Relaxed structures from a DFT study of N on Si's site next to interstitial H in Si (Fd-3m)

They can include metastable forms and reference structures, such as a clean host or a free molecule. Learned potentials proposed many of the starting structures, and made any amorphous part.

A periodic cell (HNSi255), relaxed in HSE06:
257
Lattice="-10.8781 10.8781 10.8781 10.8781 -10.8781 10.8781 10.8781 10.8781 -10.8781" pbc="T T T"
Si 9.516 9.514 -9.515
Si 8.159 10.876 -8.153
Si 14.949 6.802 -6.802
Si 6.8 9.516 -6.793
Si 12.227 9.511 -6.799
Si 8.158 8.154 -5.433
Si 13.591 8.158 -5.438
Si 5.457 10.882 -5.421
Si 6.795 6.788 -4.087
Si 12.23 6.798 -4.076
Si 4.083 9.521 -4.077
Si 9.524 9.514 -4.068
Si 6.829 12.235 -4.046
Si 13.594 5.403 -2.755
Si 2.717 5.442 -2.717
Si 8.156 5.437 -2.722
Si 5.442 8.156 -2.723
Si 10.885 8.167 -2.701
Si 2.721 10.883 -2.72
Si 8.208 10.88 -2.668
Si 5.443 13.604 -2.719
Si 14.949 1.357 -1.357
Si 6.795 4.072 -1.371
Si 12.231 4.082 -1.361
Si 17.685 4.058 -1.368
Si 14.985 6.735 -1.423
Si 4.082 6.8 -1.358
Si 9.517 6.799 -1.359
Si 1.362 9.526 -1.357
Si 6.804 9.518 -1.358
Si 4.081 12.244 -1.362
Si 20.391 1.353 -1.347
Si 1.366 4.085 -1.347
Si 13.639 8.077 -0.082
Si 5.44 0.001 -0.001
Si 16.316 0 0
Si 2.726 2.717 0.004
Si 8.158 2.726 -0.005
Si 13.591 2.721 -0.001
Si 19.037 2.71 0.009
Si 0.009 5.438 0.009
Si 5.442 5.436 -0.003
Si 16.331 5.411 -0.015
Si 10.885 5.458 0.008
Si 2.719 8.159 0
Si 8.16 8.16 0.001
Si 5.439 10.879 -0.002
Si 2.715 13.616 -0.019
Si 2.718 19.035 -0.001
Si 0.002 21.749 0.004
Si 9.516 -1.357 1.355
Si 1.37 1.349 1.362
Si 6.8 1.366 1.358
Si 12.227 1.36 1.352
Si 17.673 1.357 1.367
Si -1.336 4.055 1.361
Si 4.083 4.081 1.363
Si 9.524 4.09 1.355
Si 14.958 4.078 1.358
Si 1.362 6.802 1.367
Si 6.804 6.8 1.359
Si 12.263 6.828 1.354
Si -1.359 9.517 1.358
Si 4.08 9.516 1.358
Si 9.518 9.522 1.363
Si 1.359 12.248 1.352
Si 6.8 12.236 1.36
Si 4.076 14.96 1.355
Si 1.353 17.675 1.358
Si 5.438 -2.719 2.719
Si 16.318 -2.72 2.72
Si 2.725 -0.006 2.724
Si 8.159 0.005 2.717
Si 13.603 0.005 2.713
Si 0.015 2.704 2.726
Si 5.457 2.738 2.723
Si 10.879 2.727 2.717
Si 16.317 2.721 2.726
Si -2.685 5.404 2.722
Si 2.721 5.438 2.725
Si 8.208 5.491 2.721
Si 13.604 5.45 2.713
Si -0.002 8.158 2.726
Si 5.439 8.157 2.72
Si 11 8.306 2.71
Si 2.714 10.872 2.713
Si 8.16 10.886 2.727
Si -0.008 13.597 2.717
Si 5.434 13.595 2.713
Si 2.714 16.316 2.717
Si -0.019 19.018 2.723
Si 9.513 -4.066 4.073
Si 6.795 -1.352 4.076
Si 12.248 -1.358 4.069
Si -1.359 1.358 4.086
Si 4.086 1.37 4.08
Si 9.519 1.367 4.077
Si 14.964 1.36 4.089
Si -4.079 4.082 4.086
Si 1.361 4.078 4.086
Si 6.829 4.112 4.077
Si 12.244 4.089 4.072
Si -1.363 6.798 4.086
Si 4.081 6.797 4.085
Si 9.604 6.886 4.061
Si 1.359 9.511 4.089
Si 6.8 9.519 4.077
Si -1.37 12.231 4.072
Si 4.077 12.227 4.069
Si 9.48 12.268 4.109
Si 1.352 14.956 4.077
Si 6.785 14.963 4.073
Si -1.393 17.646 4.077
Si 8.159 -2.711 5.429
Si 13.604 -2.715 5.436
Si 0 -0.002 5.447
Si 5.439 0.006 5.44
Si 10.894 0.006 5.423
Si 2.721 2.719 5.447
Si 8.163 2.732 5.44
Si 13.6 2.727 5.438
Si 5.443 5.439 5.445
Si 10.893 5.467 5.423
Si -2.738 8.167 5.432
Si 8.174 8.167 5.43
Si -0.008 10.876 5.438
Si 5.434 10.871 5.436
Si -2.748 13.582 5.423
Si 2.713 13.582 5.423
Si -0.013 16.312 5.439
Si 5.43 16.316 5.429
Si 10.859 -5.406 5.458
Si -2.715 2.72 5.452
Si -0.001 5.434 5.452
Si 2.715 8.14 5.457
Si 8.126 13.616 5.458
Si 12.255 6.886 6.712
Si -4.167 12.22 6.712
Si 9.51 -6.791 6.806
Si 14.951 -6.796 6.801
Si 6.807 -4.088 6.778
Si 12.244 -4.066 6.804
Si 4.08 -1.361 6.797
Si 9.542 -1.359 6.774
Si 1.366 1.353 6.809
Si 6.799 1.367 6.802
Si 12.239 1.367 6.797
Si -1.35 4.069 6.819
Si 4.083 4.073 6.81
Si 9.528 4.099 6.788
Si 14.961 4.09 6.793
Si -4.08 6.799 6.799
Si 1.362 6.768 6.832
Si 6.809 6.802 6.791
Si -1.371 9.514 6.793
Si 4.076 9.514 6.801
Si 9.515 9.524 6.802
Si 1.352 12.236 6.797
Si 6.785 12.231 6.804
Si -1.38 14.947 6.788
Si 4.078 14.933 6.774
Si 5.453 -2.734 8.131
Si 8.194 0.003 8.123
Si 13.596 5.491 8.108
Si 10.886 8.167 8.143
Si -2.772 10.88 8.108
Si -5.448 13.589 8.143
Si 10.859 -8.14 8.191
Si 8.156 -5.437 8.161
Si 10.887 -2.711 8.157
Si 2.726 -0.007 8.17
Si 0.015 2.704 8.186
Si 5.43 2.712 8.177
Si 10.877 2.732 8.153
Si -2.718 5.437 8.16
Si 2.718 5.389 8.21
Si 8.16 5.441 8.156
Si -5.441 8.16 8.156
Si -0.007 8.154 8.159
Si 5.441 8.155 8.155
Si 2.714 10.876 8.158
Si 8.155 10.88 8.162
Si -0.013 13.598 8.153
Si 5.43 13.588 8.157
Si 9.539 -4.088 9.51
Si 1.385 -1.365 9.548
Si 6.862 -1.388 9.455
Si 4.084 1.334 9.548
Si 9.515 1.367 9.517
Si -4.069 4.072 9.522
Si 6.798 4.08 9.519
Si 12.24 4.112 9.487
Si -6.799 6.8 9.512
Si -1.353 6.788 9.522
Si 4.079 6.793 9.52
Si 9.525 6.802 9.507
Si -9.517 9.519 9.516
Si -4.081 9.518 9.512
Si 1.353 9.516 9.516
Si 6.797 9.515 9.52
Si -6.8 12.236 9.516
Si -1.393 12.235 9.487
Si -1.274 1.342 9.605
Si 1.377 3.993 9.605
Si 5.52 -0.042 10.796
Si 8.186 -2.734 10.863
Si 10.876 0.006 10.877
Si -2.705 2.711 10.886
Si 8.14 2.712 10.886
Si -5.437 5.436 10.874
Si 0.008 5.424 10.886
Si 5.437 5.437 10.879
Si 10.871 5.439 10.873
Si -2.717 8.156 10.874
Si 2.718 8.158 10.876
Si 8.161 8.155 10.875
Si -0.019 10.882 10.859
Si 0.121 -0.009 11.026
Si 2.728 2.598 11.026
Si 4.267 -1.548 12.05
Si 6.862 -4.143 12.209
Si 6.769 1.334 12.232
Si -1.363 4.082 12.243
Si 4.075 4.079 12.241
Si 9.507 4.073 12.233
Si -4.081 6.8 12.234
Si 1.361 6.797 12.238
Si 6.797 6.793 12.237
Si -6.797 9.516 12.237
Si 4.081 9.517 12.236
Si 1.46 1.259 12.619
H 3.417 -0.699 12.898
Si 5.52 -2.801 13.555
Si 8.147 -0.007 13.591
Si 5.291 2.598 13.588
Si -0.029 2.748 13.648
Si -2.723 5.442 13.599
Si 2.711 5.437 13.605
Si 8.106 5.389 13.599
Si 0.002 8.163 13.591
N 2.262 0.457 14.055
Si 4.084 -4.05 14.932
Si 6.769 -1.365 14.932
Si 1.46 -0.979 14.857
Si 3.698 1.259 14.857
Si 6.712 3.993 14.939
Si 1.329 4.117 14.987
Si 4.079 6.797 14.955
Si 2.728 -2.572 16.195
Si 5.291 -0.009 16.195
Si 5.43 -5.421 16.31
Si -0.029 0.05 16.345
Si 2.669 2.748 16.345
Si 5.43 5.424 16.308
Si 4.075 -1.356 17.677
Si 1.329 1.39 17.714
Si 2.711 0.008 19.034

A periodic cell (HNSi255), relaxed in DD-r2SCAN (8.5% exact exchange):
257
Lattice="-10.8755 10.8755 10.8755 10.8755 -10.8755 10.8755 10.8755 10.8755 -10.8755" pbc="T T T"
Si 10.876 10.87 -10.87
Si 9.512 9.512 -9.512
Si 8.155 10.874 -8.15
Si 14.944 6.801 -6.799
Si 6.797 9.515 -6.79
Si 12.223 9.509 -6.795
Si 8.154 8.153 -5.43
Si 13.586 8.157 -5.435
Si 5.454 10.88 -5.418
Si 10.875 10.874 -5.429
Si 6.792 6.787 -4.084
Si 12.226 6.797 -4.074
Si 4.081 9.52 -4.075
Si 9.52 9.513 -4.066
Si 6.826 12.233 -4.044
Si 13.59 5.404 -2.752
Si 2.715 5.442 -2.714
Si 8.153 5.436 -2.72
Si 5.44 8.155 -2.721
Si 10.881 8.165 -2.7
Si 2.719 10.882 -2.718
Si 8.204 10.877 -2.666
Si 5.44 13.601 -2.717
Si 4.076 1.358 -1.36
Si 14.944 1.357 -1.355
Si 6.792 4.072 -1.369
Si 12.226 4.082 -1.36
Si 17.679 4.058 -1.367
Si 14.98 6.736 -1.42
Si 4.079 6.8 -1.356
Si 9.514 6.799 -1.358
Si 1.36 9.524 -1.355
Si 6.801 9.516 -1.356
Si 4.078 12.242 -1.36
Si 20.384 1.354 -1.345
Si 1.364 4.084 -1.345
Si 13.634 8.077 -0.079
Si 5.438 0.001 0.001
Si 16.311 0 0.001
Si 2.724 2.717 0.006
Si 8.154 2.726 -0.003
Si 13.586 2.721 0.001
Si 19.031 2.71 0.01
Si 0.008 5.437 0.01
Si 5.44 5.436 -0.001
Si 16.326 5.411 -0.013
Si 10.881 5.456 0.009
Si 2.717 8.158 0.002
Si 8.157 8.159 0.003
Si 5.436 10.877 -0.001
Si 2.713 13.613 -0.017
Si 2.716 19.031 0.001
Si 4.078 -1.361 1.36
Si 9.512 -1.356 1.356
Si 14.954 -1.36 1.359
Si 1.367 1.35 1.363
Si 6.797 1.366 1.359
Si 12.223 1.361 1.353
Si 17.668 1.357 1.368
Si -1.338 4.056 1.362
Si 4.081 4.081 1.364
Si 9.52 4.09 1.356
Si 14.953 4.077 1.359
Si 1.36 6.801 1.368
Si 6.801 6.8 1.36
Si 12.258 6.827 1.355
Si -1.36 9.515 1.359
Si 4.077 9.515 1.359
Si 9.514 9.52 1.364
Si 1.357 12.245 1.353
Si 6.797 12.233 1.361
Si 4.073 14.957 1.356
Si 1.351 17.671 1.359
Si 5.435 -2.718 2.72
Si 10.876 -2.714 2.714
Si 16.313 -2.719 2.721
Si 2.722 -0.005 2.725
Si 8.155 0.006 2.718
Si 13.598 0.005 2.714
Si 0.013 2.704 2.726
Si 5.454 2.738 2.724
Si 10.874 2.727 2.718
Si 16.312 2.721 2.727
Si -2.686 5.404 2.723
Si 2.719 5.438 2.725
Si 13.599 5.45 2.713
Si 8.204 5.49 2.721
Si -0.003 8.157 2.726
Si 5.436 8.155 2.721
Si 10.995 8.304 2.711
Si 2.712 10.87 2.715
Si 8.157 10.884 2.728
Si -0.01 13.594 2.718
Si 5.431 13.592 2.713
Si 2.712 16.313 2.718
Si -0.02 19.014 2.724
Si 9.509 -4.065 4.073
Si 14.952 -4.079 4.078
Si 6.792 -1.351 4.077
Si 12.243 -1.357 4.069
Si -1.36 1.358 4.086
Si 4.084 1.37 4.08
Si 9.515 1.367 4.078
Si 14.959 1.361 4.09
Si -4.079 4.082 4.086
Si 1.359 4.078 4.086
Si 6.826 4.112 4.077
Si 12.24 4.089 4.073
Si -1.364 6.797 4.086
Si 4.078 6.796 4.086
Si 9.6 6.884 4.062
Si 1.357 9.509 4.089
Si 6.797 9.517 4.078
Si -1.371 12.229 4.073
Si 4.074 12.225 4.07
Si 9.477 12.265 4.109
Si 1.351 14.953 4.078
Si 6.782 14.96 4.073
Si -1.394 17.643 4.077
Si 8.156 -2.71 5.429
Si 13.599 -2.714 5.436
Si 5.436 0.007 5.44
Si 10.889 0.007 5.423
Si 2.719 2.719 5.447
Si 8.16 2.732 5.44
Si 13.595 2.727 5.438
Si 5.44 5.439 5.445
Si 10.889 5.466 5.424
Si -2.739 8.165 5.432
Si 8.17 8.166 5.43
Si -0.01 10.874 5.438
Si 5.431 10.869 5.436
Si -2.749 13.58 5.424
Si 2.711 13.58 5.423
Si -0.015 16.309 5.439
Si 5.427 16.313 5.429
Si 10.855 -5.405 5.458
Si -2.716 2.72 5.452
Si -0.002 5.434 5.452
Si 2.713 8.139 5.457
Si 8.123 13.613 5.458
Si 12.251 6.884 6.713
Si -4.166 12.218 6.713
Si 9.507 -6.789 6.806
Si 14.946 -6.793 6.802
Si 6.803 -4.086 6.778
Si 12.239 -4.065 6.804
Si 4.078 -1.36 6.797
Si 9.538 -1.358 6.774
Si 1.364 1.353 6.808
Si 6.796 1.367 6.801
Si 12.235 1.367 6.797
Si -1.351 4.069 6.818
Si 4.081 4.073 6.809
Si 9.525 4.099 6.788
Si 14.956 4.09 6.792
Si -4.081 6.798 6.799
Si 1.36 6.767 6.831
Si 6.806 6.801 6.791
Si -1.372 9.513 6.792
Si 4.073 9.512 6.801
Si 9.511 9.522 6.802
Si 1.351 12.234 6.797
Si 6.782 12.229 6.804
Si -1.381 14.944 6.788
Si 4.075 14.931 6.775
Si 5.45 -2.733 8.131
Si 8.19 0.004 8.122
Si 13.591 5.49 8.109
Si 10.882 8.166 8.143
Si -2.772 10.878 8.109
Si -5.448 13.586 8.143
Si 10.855 -8.138 8.19
Si 8.152 -5.435 8.16
Si 10.883 -2.71 8.157
Si 2.724 -0.006 8.169
Si 0.013 2.704 8.186
Si 5.428 2.712 8.176
Si 10.873 2.732 8.153
Si -2.719 5.436 8.16
Si 2.716 5.389 8.209
Si 8.157 5.44 8.156
Si -5.441 8.159 8.155
Si -0.008 8.153 8.158
Si 5.438 8.153 8.155
Si 2.712 10.874 8.157
Si 8.151 10.878 8.161
Si -0.015 13.596 8.153
Si 5.427 13.585 8.157
Si 9.535 -4.086 9.509
Si 1.383 -1.364 9.546
Si 6.858 -1.387 9.455
Si 4.082 1.335 9.547
Si 9.511 1.367 9.516
Si -4.069 4.072 9.521
Si 6.795 4.08 9.518
Si 12.235 4.112 9.487
Si -6.798 6.8 9.512
Si -1.354 6.787 9.521
Si 4.077 6.792 9.519
Si 9.521 6.801 9.506
Si -9.516 9.517 9.515
Si -4.082 9.516 9.511
Si 1.351 9.515 9.515
Si 6.793 9.513 9.519
Si -1.394 12.233 9.487
Si -1.276 1.343 9.603
Si 1.375 3.993 9.603
Si 5.517 -0.041 10.796
Si 8.182 -2.733 10.862
Si 10.872 0.007 10.876
Si -2.706 2.711 10.885
Si 8.136 2.712 10.885
Si -5.437 5.436 10.873
Si 0.007 5.423 10.885
Si 5.434 5.436 10.878
Si 10.868 5.439 10.872
Si -2.718 8.155 10.873
Si 2.716 8.157 10.875
Si 8.158 8.153 10.874
Si -0.02 10.88 10.858
Si 0.119 -0.008 11.024
Si 2.726 2.598 11.024
Si 4.263 -1.545 12.049
Si 6.857 -4.14 12.208
Si 6.766 1.335 12.231
Si -1.365 4.082 12.241
Si 4.073 4.079 12.24
Si 9.503 4.073 12.232
Si -4.082 6.8 12.233
Si 1.359 6.796 12.236
Si 6.793 6.792 12.236
Si 1.457 1.26 12.616
H 3.416 -0.697 12.895
Si 5.516 -2.798 13.554
Si 8.144 -0.006 13.589
Si 5.289 2.598 13.587
Si -0.031 2.748 13.645
Si -2.724 5.442 13.597
Si 2.709 5.437 13.603
Si 8.103 5.389 13.597
N 2.256 0.461 14.057
Si 4.082 -4.049 14.93
Si 6.766 -1.364 14.93
Si 1.457 -0.98 14.855
Si 3.697 1.26 14.856
Si 6.709 3.993 14.937
Si 1.328 4.116 14.984
Si 2.726 -2.571 16.193
Si 5.289 -0.008 16.193
Si 5.428 -5.419 16.307
Si -0.031 0.05 16.343
Si 2.667 2.748 16.343
Si 5.428 5.423 16.306
Si 4.073 -1.356 17.674
Si 1.328 1.39 17.711
Si 2.709 0.008 19.031

A periodic cell (HNSi255), relaxed in r2SCAN:
257
Lattice="-10.8885 10.8885 10.8885 10.8885 -10.8885 10.8885 10.8885 10.8885 -10.8885" pbc="T T T"
Si 10.889 10.882 -10.883
Si 9.523 9.524 -9.523
Si 8.165 10.887 -8.16
Si 14.962 6.809 -6.807
Si 6.805 9.526 -6.798
Si 12.238 9.521 -6.803
Si 8.164 8.163 -5.437
Si 13.602 8.166 -5.442
Si 5.461 10.893 -5.425
Si 10.888 10.887 -5.435
Si 6.8 6.795 -4.089
Si 12.241 6.805 -4.079
Si 4.086 9.531 -4.08
Si 9.531 9.524 -4.071
Si 6.834 12.248 -4.049
Si 13.606 5.41 -2.756
Si 2.719 5.448 -2.717
Si 8.163 5.443 -2.723
Si 5.446 8.165 -2.724
Si 10.894 8.175 -2.703
Si 2.722 10.894 -2.722
Si 8.214 10.89 -2.67
Si 5.447 13.617 -2.721
Si 4.081 1.36 -1.362
Si 14.962 1.359 -1.357
Si 6.8 4.077 -1.371
Si 12.241 4.087 -1.361
Si 17.7 4.063 -1.368
Si 14.998 6.744 -1.422
Si 4.084 6.808 -1.358
Si 9.525 6.807 -1.359
Si 1.362 9.536 -1.357
Si 6.809 9.527 -1.358
Si 4.083 12.256 -1.362
Si 20.409 1.355 -1.347
Si 1.365 4.089 -1.347
Si 13.65 8.087 -0.079
Si 5.444 0.001 0.001
Si 16.331 0.001 0.001
Si 2.727 2.72 0.006
Si 8.164 2.729 -0.003
Si 13.602 2.724 0.001
Si 19.054 2.713 0.01
Si 0.008 5.444 0.01
Si 5.446 5.442 -0.001
Si 16.345 5.417 -0.013
Si 10.894 5.463 0.009
Si 2.72 8.167 0.002
Si 8.167 8.169 0.003
Si 5.443 10.89 -0.001
Si 2.717 13.629 -0.017
Si 2.72 19.054 0.001
Si 4.083 -1.362 1.361
Si 9.523 -1.357 1.358
Si 14.972 -1.361 1.36
Si 1.369 1.352 1.364
Si 6.805 1.368 1.36
Si 12.238 1.362 1.355
Si 17.689 1.359 1.37
Si -1.34 4.061 1.364
Si 4.086 4.086 1.365
Si 9.531 4.095 1.358
Si 14.971 4.082 1.361
Si 1.362 6.809 1.37
Si 6.809 6.808 1.361
Si 12.272 6.835 1.357
Si -1.361 9.527 1.361
Si 4.082 9.526 1.36
Si 9.526 9.531 1.366
Si 6.805 12.248 1.362
Si 1.358 12.26 1.355
Si 4.078 14.975 1.358
Si 1.353 17.693 1.36
Si 5.442 -2.721 2.723
Si 10.889 -2.717 2.717
Si 16.333 -2.722 2.724
Si 2.726 -0.005 2.728
Si 8.165 0.006 2.721
Si 13.615 0.005 2.717
Si 0.013 2.708 2.729
Si 5.461 2.741 2.727
Si 10.887 2.731 2.721
Si 16.331 2.724 2.73
Si -2.69 5.411 2.726
Si 2.722 5.444 2.729
Si 8.214 5.496 2.725
Si 13.615 5.456 2.717
Si -0.003 8.166 2.73
Si 5.443 8.165 2.724
Si 11.008 8.313 2.714
Si 2.716 10.883 2.718
Si 8.166 10.897 2.731
Si -0.01 13.61 2.721
Si 5.438 13.608 2.717
Si 2.715 16.333 2.721
Si -0.02 19.037 2.727
Si 9.52 -4.069 4.078
Si 14.97 -4.084 4.083
Si 6.8 -1.353 4.082
Si 12.258 -1.359 4.074
Si -1.362 1.36 4.091
Si 4.089 1.372 4.085
Si 9.527 1.368 4.083
Si 14.977 1.362 4.094
Si -4.084 4.087 4.091
Si 1.361 4.082 4.091
Si 6.834 4.116 4.082
Si 12.254 4.094 4.077
Si -1.366 6.805 4.091
Si 4.083 6.804 4.091
Si 9.611 6.891 4.067
Si 1.359 9.521 4.094
Si 6.805 9.528 4.082
Si -1.373 12.243 4.078
Si 4.079 12.24 4.074
Si 9.488 12.28 4.114
Si 1.352 14.971 4.082
Si 6.79 14.977 4.078
Si -1.395 17.664 4.082
Si 8.165 -2.713 5.436
Si 13.615 -2.717 5.443
Si 5.443 0.007 5.447
Si 10.902 0.007 5.43
Si 8.169 2.735 5.446
Si 13.611 2.73 5.444
Si 10.902 5.473 5.43
Si -2.742 8.175 5.438
Si 8.18 8.175 5.437
Si -0.01 10.887 5.444
Si 5.438 10.882 5.443
Si -2.752 13.596 5.43
Si 2.714 13.596 5.43
Si -0.014 16.328 5.446
Si 5.434 16.332 5.436
Si 10.868 -5.412 5.464
Si -2.719 2.723 5.458
Si 2.723 2.722 5.453
Si -0.002 5.44 5.458
Si 5.447 5.445 5.451
Si 2.717 8.149 5.464
Si 8.132 13.63 5.464
Si 12.265 6.891 6.722
Si -4.171 12.233 6.722
Si 9.518 -6.797 6.814
Si 14.964 -6.801 6.81
Si 6.811 -4.091 6.786
Si 12.254 -4.069 6.812
Si 4.083 -1.362 6.805
Si 9.549 -1.359 6.782
Si 1.366 1.355 6.817
Si 6.805 1.368 6.809
Si 12.249 1.368 6.805
Si -1.353 4.073 6.826
Si 4.085 4.078 6.817
Si 9.536 4.104 6.796
Si 14.974 4.095 6.8
Si -4.086 6.807 6.807
Si 1.361 6.775 6.839
Si 6.814 6.809 6.8
Si -1.374 9.524 6.8
Si 4.078 9.524 6.809
Si 9.522 9.533 6.81
Si 1.352 12.248 6.805
Si 6.79 12.244 6.812
Si 4.08 14.949 6.783
Si -1.383 14.962 6.796
Si 5.457 -2.736 8.141
Si 8.2 0.004 8.132
Si 13.608 5.496 8.118
Si -2.775 10.89 8.119
Si 10.868 -8.147 8.2
Si 8.162 -5.441 8.17
Si 10.896 -2.713 8.166
Si 2.727 -0.006 8.179
Si 0.013 2.708 8.195
Si 5.434 2.716 8.186
Si 10.886 2.735 8.163
Si -2.722 5.443 8.169
Si 2.719 5.396 8.219
Si 8.167 5.447 8.165
Si -5.448 8.169 8.165
Si -0.008 8.163 8.168
Si 5.445 8.163 8.165
Si 10.895 8.175 8.152
Si 2.715 10.887 8.167
Si 8.161 10.891 8.171
Si -5.454 13.603 8.152
Si -0.015 13.612 8.163
Si 5.433 13.602 8.166
Si 9.546 -4.091 9.521
Si 6.866 -1.388 9.466
Si 9.523 1.368 9.527
Si -4.074 4.077 9.532
Si 6.803 4.084 9.529
Si 12.25 4.116 9.498
Si -6.806 6.808 9.523
Si -1.356 6.795 9.532
Si 4.082 6.8 9.531
Si 9.533 6.809 9.518
Si -9.527 9.528 9.527
Si -4.087 9.527 9.523
Si 1.353 9.526 9.527
Si 6.802 9.525 9.53
Si -1.395 12.248 9.498
Si 1.384 -1.366 9.558
Si -1.278 1.344 9.614
Si 4.087 1.337 9.558
Si 1.377 3.999 9.614
Si 5.523 -0.041 10.809
Si 8.192 -2.736 10.875
Si 10.885 0.007 10.889
Si -2.709 2.714 10.898
Si 8.146 2.716 10.898
Si -5.444 5.442 10.886
Si 0.007 5.43 10.898
Si 5.441 5.442 10.891
Si 10.881 5.445 10.885
Si -2.721 8.164 10.886
Si 2.719 8.166 10.888
Si 8.167 8.163 10.887
Si -0.02 10.893 10.871
Si 0.119 -0.008 11.036
Si 2.729 2.602 11.036
Si 4.268 -1.547 12.064
Si 6.865 -4.144 12.223
Si 6.774 1.337 12.245
Si 9.514 4.078 12.246
Si -4.087 6.808 12.248
Si -1.367 4.087 12.256
Si 4.078 4.083 12.254
Si 1.361 6.804 12.251
Si 6.801 6.8 12.25
Si 1.458 1.263 12.629
H 3.419 -0.697 12.913
Si 5.522 -2.801 13.57
Si 8.153 -0.006 13.605
Si 5.296 2.601 13.603
Si -2.727 5.448 13.614
Si 2.713 5.443 13.619
Si 8.113 5.396 13.613
Si -0.031 2.752 13.661
N 2.258 0.463 14.074
Si 4.087 -4.054 14.948
Si 6.774 -1.366 14.948
Si 1.458 -0.983 14.874
Si 3.703 1.263 14.874
Si 6.718 3.999 14.955
Si 1.33 4.122 15.002
Si 2.729 -2.575 16.213
Si 5.296 -0.008 16.213
Si 5.434 -5.426 16.327
Si 5.434 5.429 16.325
Si -0.031 0.05 16.363
Si 2.67 2.752 16.363
Si 4.078 -1.357 17.694
Si 1.33 1.391 17.732
Si 2.713 0.008 19.054
